Relaxed structures from a DFT study of 4H-SiC (P63mc) with In on 2.08% of the Si sites (1.0×10²¹ cm⁻³); periodic array of neutral dopants, site beside 4 C (hexagonal), at the undoped r2SCAN lattice

They can include metastable forms, forms that only their symmetry keeps from distorting, and reference structures, such as a clean host or a free molecule. Many lattices were held, and may come from another functional.

A doped cell (48 C, 1 In and 47 Si atoms), relaxed in r2SCAN on the undoped crystal's lattice:
96
Lattice="0 0 -10.0772 -9.2335 -5.3309 0 -9.2335 5.3309 0" pbc="T T T"
Si -12.311 0 -10.072
Si -6.156 0 -10.072
In 0 0 -10.065
C -10.772 -2.665 -8.188
C -7.695 -2.665 -8.188
C -4.616 -2.665 -8.192
C -15.389 0 -8.188
C -12.311 0 -8.188
C -9.233 -0.001 -8.192
C -6.156 0 -8.188
C -3.078 0 -8.188
C -10.772 2.666 -8.188
C -7.695 2.666 -8.188
C -4.617 2.666 -8.192
C 0 0 -7.941
Si -6.156 -3.554 -7.559
Si -13.849 -0.889 -7.56
Si -10.773 -0.888 -7.56
Si -7.694 -0.888 -7.56
Si -4.618 -0.889 -7.56
Si -12.312 1.776 -7.56
Si -9.233 1.777 -7.559
Si -6.155 1.776 -7.56
Si -3.078 1.777 -7.559
Si -9.233 -3.543 -7.515
Si -1.548 -0.894 -7.515
Si -7.685 4.437 -7.515
C -6.158 -3.555 -5.664
C -13.844 -0.892 -5.669
C -10.772 -0.881 -5.669
C -7.695 -0.881 -5.669
C -4.623 -0.892 -5.669
C -12.318 1.774 -5.669
C -9.233 1.78 -5.664
C -6.149 1.774 -5.669
C -3.075 1.776 -5.664
C -9.233 -3.531 -5.626
C -1.558 -0.9 -5.626
C -7.675 4.431 -5.626
Si -10.775 -2.653 -5.037
Si -7.692 -2.653 -5.037
Si -4.62 -2.667 -5.042
Si -15.377 -0.004 -5.037
Si -12.311 0 -5.044
Si -9.233 0.004 -5.042
Si -6.156 0 -5.044
Si -3.09 -0.004 -5.037
Si 0 0 -5.029
Si -10.782 2.657 -5.037
Si -7.685 2.657 -5.037
Si -4.614 2.664 -5.042
C -4.617 -2.666 -3.152
C -10.778 -2.649 -3.162
C -7.689 -2.649 -3.162
C -15.372 -0.003 -3.162
C -12.311 0 -3.158
C -9.233 0.001 -3.152
C -6.156 0 -3.158
C -3.095 -0.004 -3.162
C -10.784 2.652 -3.162
C -7.683 2.652 -3.162
C -4.616 2.665 -3.152
C 0 0 -3.127
Si -7.662 -4.423 -2.537
Si -12.316 -1.771 -2.518
Si -9.233 -1.778 -2.524
Si -6.15 -1.771 -2.518
Si -3.077 -1.777 -2.524
Si -13.842 0.89 -2.518
Si -10.775 0.881 -2.518
Si -7.692 0.881 -2.518
Si -4.625 0.89 -2.518
Si -1.572 0.908 -2.537
Si -9.233 3.516 -2.537
Si -6.156 3.554 -2.524
C -7.499 -4.329 -0.703
C -1.735 1.001 -0.703
C -9.233 3.328 -0.703
C -12.335 -1.751 -0.625
C -9.233 -1.785 -0.629
C -6.132 -1.751 -0.625
C -3.071 -1.773 -0.629
C -13.816 0.896 -0.625
C -10.783 0.855 -0.625
C -7.684 0.855 -0.625
C -4.651 0.896 -0.625
C -6.162 3.558 -0.629
Si -4.608 -2.661 -0.003
Si -10.801 -2.642 -0.007
Si -7.666 -2.642 -0.007
Si -15.354 0.013 -0.007
Si -9.233 -0.01 -0.003
Si -3.113 0.013 -0.007
Si -10.779 2.629 -0.007
Si -7.688 2.629 -0.007
Si -4.625 2.67 -0.003

A doped cell (48 C, 1 In and 47 Si atoms), relaxed in r2SCAN on the undoped crystal's lattice:
96
Lattice="0 0 -10.0772 -9.2335 -5.3309 0 -9.2335 5.3309 0" pbc="T T T"
Si -10.772 -2.671 -10.075
Si -4.612 -2.663 -10.075
Si -7.699 2.668 -10.075
C -9.04 -5.219 -8.27
C -3.271 0.112 -8.27
C -10.772 2.442 -8.27
C -10.772 -2.675 -8.187
C -4.608 -2.661 -8.187
C -13.877 -2.641 -8.191
C -7.667 -2.641 -8.191
C -15.354 0.011 -8.191
C -12.319 -0.036 -8.191
C -9.226 -0.036 -8.191
C -6.191 0.011 -8.191
C -7.703 2.67 -8.187
Si -12.343 -3.533 -7.563
Si -9.201 -3.533 -7.563
Si -6.144 -3.547 -7.558
Si -16.894 -0.871 -7.563
Si -13.85 -0.888 -7.555
Si -10.772 -0.901 -7.558
Si -7.695 -0.888 -7.555
Si -4.651 -0.871 -7.563
Si -12.313 1.739 -7.563
Si -9.232 1.739 -7.563
Si -6.167 1.783 -7.558
In -1.539 -0.888 -7.55
C -9.23 -3.557 -5.663
C -6.153 -3.552 -5.664
C -16.928 -0.884 -5.663
C -13.85 -0.888 -5.665
C -10.772 -0.892 -5.664
C -7.695 -0.888 -5.665
C -4.616 -0.884 -5.663
C -12.307 1.775 -5.663
C -9.238 1.775 -5.663
C -6.159 1.779 -5.664
C -3.082 1.774 -5.663
C -1.539 -0.888 -5.428
Si -9.227 -5.327 -4.994
Si -10.772 -2.67 -5.043
Si -7.693 -2.665 -5.042
Si -4.612 -2.663 -5.043
Si -15.387 0.001 -5.042
Si -12.311 -0.002 -5.042
Si -9.234 -0.002 -5.042
Si -6.157 0.001 -5.042
Si -3.085 0.004 -4.994
Si -10.772 2.658 -4.994
Si -7.699 2.668 -5.043
Si -4.619 2.666 -5.042
C -13.856 -2.66 -3.156
C -10.772 -2.669 -3.153
C -7.688 -2.66 -3.156
C -4.614 -2.664 -3.153
C -15.382 0.003 -3.156
C -12.313 -0.008 -3.156
C -9.232 -0.008 -3.156
C -6.163 0.003 -3.156
C -7.697 2.667 -3.153
C -9.213 -5.319 -3.112
C -3.098 0.012 -3.112
C -10.772 2.642 -3.112
Si -10.772 -4.441 -2.508
Si -7.675 -4.431 -2.519
Si -15.393 -1.772 -2.523
Si -12.314 -1.782 -2.523
Si -9.231 -1.782 -2.523
Si -6.152 -1.772 -2.523
Si -3.079 -1.778 -2.508
Si -13.844 0.889 -2.523
Si -10.772 0.866 -2.519
Si -7.7 0.889 -2.523
Si -4.637 0.9 -2.519
Si -9.232 3.553 -2.508
C -7.663 -4.424 -0.646
C -15.396 -1.769 -0.628
C -12.315 -1.787 -0.628
C -9.23 -1.787 -0.628
C -6.149 -1.769 -0.628
C -3.077 -1.777 -0.617
C -13.84 0.89 -0.628
C -10.772 0.852 -0.646
C -7.705 0.89 -0.628
C -4.648 0.907 -0.646
C -1.539 0.888 -0.617
C -9.234 3.554 -0.617
Si -9.202 -5.313 -0.021
Si -7.683 -2.66 -0.001
Si -15.379 0.007 -0.001
Si -12.31 -0.012 -0.001
Si -9.234 -0.012 -0.001
Si -6.166 0.007 -0.001
Si -3.109 0.018 -0.021
Si -10.772 2.629 -0.021
Si -4.628 2.671 -0.001
